Relaxed structures: Fm-3m CeO2(110) on R3c BiFeO3(11-20)

2 cells of CeO2(110) on 1 of BiFeO3(11-20), with [001] along [1-10-1]; the film is strained by +3.3% and +2.5% in the plane and −2.4% along its normal. The learned potential PET-MAD placed the film on the substrate, for up to three pairs of terminations. DFT then relaxed up to 6 Å on each side of the interface, with the rest of the substrate held and the rest of the film rigid, and the same atoms of each slab alone.

The interface (14 Bi, 20 Ce, 14 Fe and 82 O atoms), relaxed in r2SCAN+rVV10:
130
Lattice="5.5861 0 0 0.056 7.88 0 0 0 51.2" pbc="T T F"
O 1.522 2.334 6.838
O 3.666 6.381 6.996
O 0.535 4.787 7.313
Bi 2.455 4.112 7.685
Fe 5.257 6.23 7.899
Bi 2.62 0.006 8.127
O 0.269 0.144 8.118
Fe 0.297 2.053 8.124
O 4.515 2.692 9.163
O 2.014 6.145 9.262
O 1.663 2.656 9.488
O 4.798 6.052 9.727
O 3.372 0.372 10.364
Fe 3.112 2.246 10.715
Bi 0.065 3.957 10.742
Fe 3.115 6.069 10.77
Bi 0.062 7.845 10.782
O 3.373 4.194 11.132
O 4.91 2.113 11.863
O 1.757 6.564 12.064
O 4.549 6.59 12.246
O 2.11 2.106 12.393
O 0.609 4.245 13.133
Bi 2.832 0.027 13.517
Fe 0.333 2.194 13.517
Bi 2.86 3.967 13.517
Fe 0.361 6.134 13.517
O 0.581 0.304 13.901
O 2.138 6.046 14.641
O 4.521 2.65 14.788
O 1.728 2.65 15.025
O 4.931 6.046 15.172
O 3.374 0.304 15.912
Bi 0.039 0.027 16.296
Fe 3.126 2.194 16.296
Bi 0.067 3.967 16.296
Fe 3.154 6.134 16.296
O 3.402 4.245 16.68
O 4.903 2.106 17.42
O 1.756 6.59 17.567
O 4.549 6.59 17.804
O 2.11 2.106 17.951
O 0.609 4.245 18.691
Bi 2.832 0.027 19.075
Fe 0.333 2.194 19.075
Bi 2.86 3.967 19.075
Fe 0.361 6.134 19.075
O 0.581 0.304 19.459
O 2.138 6.046 20.199
O 4.508 2.67 20.306
O 1.697 2.657 20.592
O 4.889 6.02 20.714
O 3.306 0.319 21.406
Bi 5.473 4.028 21.69
Bi 5.499 0.102 21.778
Fe 2.939 2.207 22.02
Fe 3.043 6.144 21.95
O 3.345 4.238 22.207
O 4.732 2.059 22.914
O 1.568 6.495 23.024
O 4.413 6.728 23.41
O 1.841 1.763 23.531
Fe 0.317 6.007 24.244
Fe 0.218 2.369 24.397
O 0.426 4.196 24.601
Bi 2.805 0.409 25.269
O 4.299 2.094 25.662
Bi 2.627 3.943 25.81
O 0.839 6.876 25.798
O 1.576 2.047 26.084
O 3.685 7.876 27.422
O 1.277 4.308 27.493
O 4.037 4.283 27.534
Ce 5.427 2.302 27.69
Ce 5.449 6.287 27.703
O 0.737 0.356 28.132
Ce 2.574 0.285 29.447
O 4.018 2.235 29.42
O 1.257 2.439 29.522
Ce 2.639 4.263 29.499
O 1.3 6.123 29.511
O 4.079 6.218 29.534
O 1.2 0.314 31.335
O 4.044 4.22 31.345
O 3.996 0.324 31.37
Ce 5.421 2.276 31.377
O 1.245 4.265 31.416
Ce 5.455 6.221 31.387
Ce 2.62 0.311 33.234
O 1.238 2.281 33.235
O 4.028 2.28 33.235
Ce 2.647 4.251 33.234
O 1.266 6.221 33.235
O 4.056 6.22 33.235
O 1.221 0.31 35.106
O 4.017 0.311 35.105
Ce 5.426 2.281 35.105
O 1.249 4.25 35.106
O 4.045 4.251 35.105
Ce 5.455 6.221 35.105
Ce 2.62 0.311 36.976
O 1.238 2.281 36.976
O 4.028 2.28 36.977
Ce 2.647 4.251 36.976
O 1.266 6.221 36.976
O 4.056 6.22 36.977
O 1.221 0.31 38.847
O 4.017 0.311 38.847
Ce 5.426 2.281 38.847
O 1.249 4.25 38.847
O 4.045 4.251 38.847
Ce 5.455 6.221 38.847
Ce 2.62 0.317 40.647
Ce 2.648 4.256 40.647
O 1.245 2.279 40.701
O 4.025 2.281 40.702
O 1.273 6.219 40.701
O 4.053 6.221 40.702
O 1.219 0.308 42.57
O 4.004 0.312 42.565
O 1.247 4.248 42.57
O 4.032 4.252 42.565
Ce 5.425 2.283 42.707
Ce 5.453 6.223 42.707
Ce 2.618 0.313 44.241
Ce 2.646 4.253 44.241
O 1.341 2.275 44.374
O 3.937 2.282 44.371
O 1.369 6.214 44.374
O 3.965 6.222 44.371

The strained slab of Fm-3m CeO2(110) alone (20 Ce and 40 O atoms), relaxed in r2SCAN+rVV10:
60
Lattice="5.5861 0 0 0.056 7.88 0 0 0 30.24" pbc="T T F"
O 1.116 0.334 6.761
O 4.103 0.276 6.756
O 1.15 4.229 6.757
O 4.137 4.261 6.762
Ce 5.438 2.295 6.896
Ce 5.437 6.234 6.897
Ce 2.615 0.31 8.467
Ce 2.646 4.25 8.465
O 1.237 2.284 8.586
O 4.038 2.276 8.566
O 1.256 6.222 8.566
O 4.058 6.219 8.587
O 1.206 0.306 10.451
O 4.013 0.313 10.453
Ce 5.422 2.281 10.496
O 4.043 4.243 10.451
O 1.236 4.256 10.453
Ce 5.454 6.221 10.496
Ce 2.618 0.31 12.317
O 1.236 2.28 12.317
O 4.027 2.279 12.318
Ce 2.646 4.25 12.317
O 1.264 6.22 12.317
O 4.054 6.219 12.318
O 1.219 0.309 14.188
O 4.015 0.31 14.188
Ce 5.425 2.28 14.188
O 1.247 4.249 14.188
O 4.043 4.25 14.188
Ce 5.453 6.22 14.188
Ce 2.618 0.31 16.058
O 1.236 2.28 16.059
O 4.027 2.279 16.059
Ce 2.646 4.25 16.058
O 1.264 6.22 16.059
O 4.054 6.219 16.059
O 1.219 0.309 17.93
O 4.015 0.31 17.929
Ce 5.425 2.28 17.929
O 1.247 4.249 17.93
O 4.043 4.25 17.929
Ce 5.453 6.22 17.929
Ce 2.618 0.316 19.729
Ce 2.646 4.256 19.729
O 1.243 2.278 19.784
O 4.024 2.28 19.784
O 1.271 6.218 19.784
O 4.052 6.22 19.784
O 4.002 0.311 21.647
O 4.03 4.251 21.647
O 1.218 0.307 21.652
O 1.246 4.247 21.652
Ce 5.424 2.282 21.789
Ce 5.452 6.222 21.789
Ce 2.616 0.312 23.324
Ce 2.644 4.252 23.324
O 1.34 2.274 23.456
O 3.935 2.281 23.453
O 1.368 6.214 23.456
O 3.963 6.221 23.453

The interface (14 Bi, 20 Ce, 14 Fe and 82 O atoms), relaxed in r2SCAN+rVV10:
130
Lattice="5.5861 0 0 0.056 7.88 0 0 0 51.2" pbc="T T F"
O 4.912 6.392 6.732
O 4.063 2.025 6.901
O 0.681 3.94 7.375
Bi 3.659 0.005 7.615
Bi 2.898 3.822 7.847
Fe 0.043 2.312 8.043
Fe 0.363 5.732 8.047
O 0.051 0.487 8.387
O 2.006 5.811 8.978
O 1.801 2.571 9.263
O 4.423 2.894 9.378
O 4.821 5.988 9.592
O 3.378 0.286 10.273
Fe 3.048 6.154 10.605
Bi 5.575 0.065 10.714
Fe 3.067 2.179 10.671
Bi 5.564 4.093 10.847
O 3.353 4.306 11.173
O 4.871 2.115 11.855
O 1.758 6.572 11.972
O 4.549 6.59 12.199
O 2.11 2.106 12.346
O 0.609 4.245 13.086
Bi 2.832 0.027 13.47
Fe 0.333 2.194 13.47
Bi 2.86 3.967 13.47
Fe 0.361 6.134 13.47
O 0.581 0.304 13.854
O 2.138 6.046 14.594
O 4.521 2.65 14.741
O 1.728 2.65 14.978
O 4.931 6.046 15.125
O 3.374 0.304 15.865
Bi 0.039 0.027 16.249
Fe 3.126 2.194 16.249
Bi 0.067 3.967 16.249
Fe 3.154 6.134 16.249
O 3.402 4.245 16.633
O 4.903 2.106 17.373
O 1.756 6.59 17.52
O 4.549 6.59 17.757
O 2.11 2.106 17.904
O 0.609 4.245 18.644
Bi 2.832 0.027 19.028
Fe 0.333 2.194 19.028
Bi 2.86 3.967 19.028
Fe 0.361 6.134 19.028
O 0.581 0.304 19.412
O 2.138 6.046 20.152
O 4.581 2.595 20.416
O 1.741 2.681 20.496
O 4.918 6.024 20.698
O 3.283 0.32 21.326
Bi 5.524 4.158 21.682
Bi 5.483 0.183 21.792
Fe 2.98 2.252 21.886
Fe 3.041 6.174 21.915
O 3.398 4.241 22.165
O 1.499 6.491 22.891
O 1.712 1.73 23.307
O 4.464 1.787 23.306
O 4.386 6.792 23.362
Fe 0.32 6.106 24.24
O 0.131 4.295 24.26
Fe 0.303 2.505 24.458
Bi 3.06 0.812 24.846
O 1.756 2.387 25.816
O 0.953 6.851 25.761
O 4.481 2.301 25.889
Bi 3.277 4.166 25.995
O 4.7 4.496 27.583
O 1.957 4.389 27.692
Ce 0.515 2.278 27.831
O 4.815 0.405 27.916
O 1.872 0.474 27.921
Ce 0.584 6.457 27.856
Ce 3.31 0.457 29.606
O 4.699 2.492 29.602
Ce 3.337 4.408 29.648
O 1.905 2.474 29.654
O 1.977 6.321 29.663
O 4.747 6.295 29.684
O 1.906 0.455 31.514
O 4.717 0.469 31.501
Ce 0.533 2.427 31.527
O 1.944 4.395 31.529
O 4.736 4.377 31.536
Ce 0.559 6.361 31.535
Ce 3.31 0.453 33.386
O 1.928 2.422 33.386
O 4.718 2.421 33.387
Ce 3.338 4.393 33.386
O 1.956 6.362 33.386
O 4.746 6.362 33.387
O 1.911 0.451 35.257
O 4.707 0.452 35.257
Ce 0.531 2.423 35.257
O 1.939 4.391 35.257
O 4.735 4.393 35.257
Ce 0.559 6.363 35.257
Ce 3.31 0.453 37.127
O 1.928 2.422 37.127
O 4.718 2.421 37.128
Ce 3.338 4.393 37.127
O 1.956 6.362 37.127
O 4.746 6.362 37.128
O 1.911 0.451 38.999
O 4.707 0.452 38.998
Ce 0.531 2.423 38.998
O 1.939 4.391 38.999
O 4.735 4.393 38.998
Ce 0.559 6.363 38.998
Ce 3.31 0.458 40.798
Ce 3.338 4.398 40.798
O 1.935 2.42 40.852
O 4.716 2.422 40.853
O 1.963 6.36 40.852
O 4.744 6.362 40.853
O 1.909 0.449 42.721
O 4.694 0.454 42.716
O 1.937 4.389 42.721
O 4.722 4.394 42.716
Ce 0.529 2.424 42.858
Ce 0.557 6.364 42.858
Ce 3.308 0.455 44.392
Ce 3.336 4.395 44.392
O 2.032 2.416 44.525
O 4.627 2.423 44.522
O 2.06 6.356 44.525
O 4.655 6.363 44.522

The interface (14 Bi, 20 Ce, 14 Fe and 82 O atoms), relaxed in r2SCAN+rVV10:
130
Lattice="5.5861 0 0 0.056 7.88 0 0 0 51.2" pbc="T T F"
O 1.236 6.651 6.593
O 1.953 2.045 6.949
Bi 2.511 0.028 7.593
O 0.556 4.12 7.596
Bi 2.807 3.88 7.847
Fe 0.474 5.918 8.085
Fe 0.45 2.299 8.209
O 0.591 0.458 8.52
O 2.131 5.901 9.092
O 4.46 2.699 9.189
O 1.821 2.822 9.516
O 4.902 6.094 9.53
O 3.373 0.312 10.354
Bi 0.006 0.077 10.735
Fe 3.163 2.195 10.716
Fe 3.128 6.19 10.677
Bi 5.613 4.102 10.815
O 3.432 4.306 11.133
O 4.884 2.174 11.838
O 1.757 6.551 12
O 4.549 6.59 12.2
O 2.11 2.106 12.347
O 0.609 4.245 13.087
Bi 2.832 0.027 13.471
Fe 0.333 2.194 13.471
Bi 2.86 3.967 13.471
Fe 0.361 6.134 13.471
O 0.581 0.304 13.855
O 2.138 6.046 14.595
O 4.521 2.65 14.742
O 1.728 2.65 14.979
O 4.931 6.046 15.126
O 3.374 0.304 15.866
Bi 0.039 0.027 16.25
Fe 3.126 2.194 16.25
Bi 0.067 3.967 16.25
Fe 3.154 6.134 16.25
O 3.402 4.245 16.634
O 4.903 2.106 17.374
O 1.756 6.59 17.521
O 4.549 6.59 17.758
O 2.11 2.106 17.905
O 0.609 4.245 18.645
Bi 2.832 0.027 19.029
Fe 0.333 2.194 19.029
Bi 2.86 3.967 19.029
Fe 0.361 6.134 19.029
O 0.581 0.304 19.413
O 2.138 6.046 20.153
O 4.534 2.668 20.294
O 1.71 2.658 20.53
O 4.912 6.013 20.654
O 3.388 0.307 21.365
Bi 5.531 4.025 21.704
Bi 5.526 0.068 21.76
Fe 3.055 2.236 21.871
Fe 3.096 6.101 21.878
O 3.361 4.222 22.099
O 4.823 2.122 22.903
O 1.773 6.574 23.172
O 4.514 6.503 23.259
O 2.022 1.781 23.37
Fe 0.444 2.189 24.316
Fe 0.363 6.097 24.326
O 0.597 4.14 24.558
O 0.316 0.292 24.858
Bi 2.457 0.18 24.962
Bi 2.546 4.148 25.745
O 1.576 6.139 25.918
O 1.664 2.167 25.992
O 1.894 4.187 27.766
O 4.693 0.212 27.904
O 4.75 4.133 27.87
O 1.746 0.195 28.015
Ce 0.467 2.095 27.989
Ce 0.502 6.208 28.002
Ce 3.264 0.213 29.685
O 1.865 2.243 29.714
Ce 3.351 4.151 29.667
O 1.892 6.065 29.739
O 4.651 2.171 29.768
O 4.677 6.126 29.762
O 1.889 0.219 31.591
O 4.695 0.209 31.626
Ce 0.51 2.19 31.637
O 1.953 4.148 31.627
O 4.752 4.153 31.605
Ce 0.536 6.114 31.64
Ce 3.292 0.213 33.478
O 1.91 2.183 33.478
O 4.7 2.181 33.478
Ce 3.32 4.153 33.478
O 1.938 6.122 33.478
O 4.728 6.121 33.478
O 1.893 0.211 35.349
O 4.689 0.212 35.349
Ce 0.513 2.183 35.348
O 1.921 4.151 35.349
O 4.717 4.152 35.349
Ce 0.541 6.123 35.348
Ce 3.292 0.213 37.219
O 1.91 2.183 37.219
O 4.7 2.181 37.22
Ce 3.32 4.153 37.219
O 1.938 6.122 37.219
O 4.728 6.121 37.22
O 1.893 0.211 39.09
O 4.689 0.212 39.09
Ce 0.513 2.183 39.09
O 1.921 4.151 39.09
O 4.717 4.152 39.09
Ce 0.541 6.123 39.09
Ce 3.292 0.218 40.89
O 1.917 2.18 40.944
O 4.698 2.182 40.945
Ce 3.32 4.158 40.89
O 1.945 6.12 40.944
O 4.726 6.122 40.945
O 1.891 0.209 42.813
O 4.676 0.214 42.808
O 1.919 4.149 42.813
O 4.704 4.154 42.808
Ce 0.511 2.184 42.95
Ce 0.539 6.124 42.95
Ce 3.29 0.215 44.484
Ce 3.318 4.155 44.484
O 2.014 2.176 44.617
O 4.609 2.183 44.614
O 2.042 6.116 44.617
O 4.637 6.123 44.614
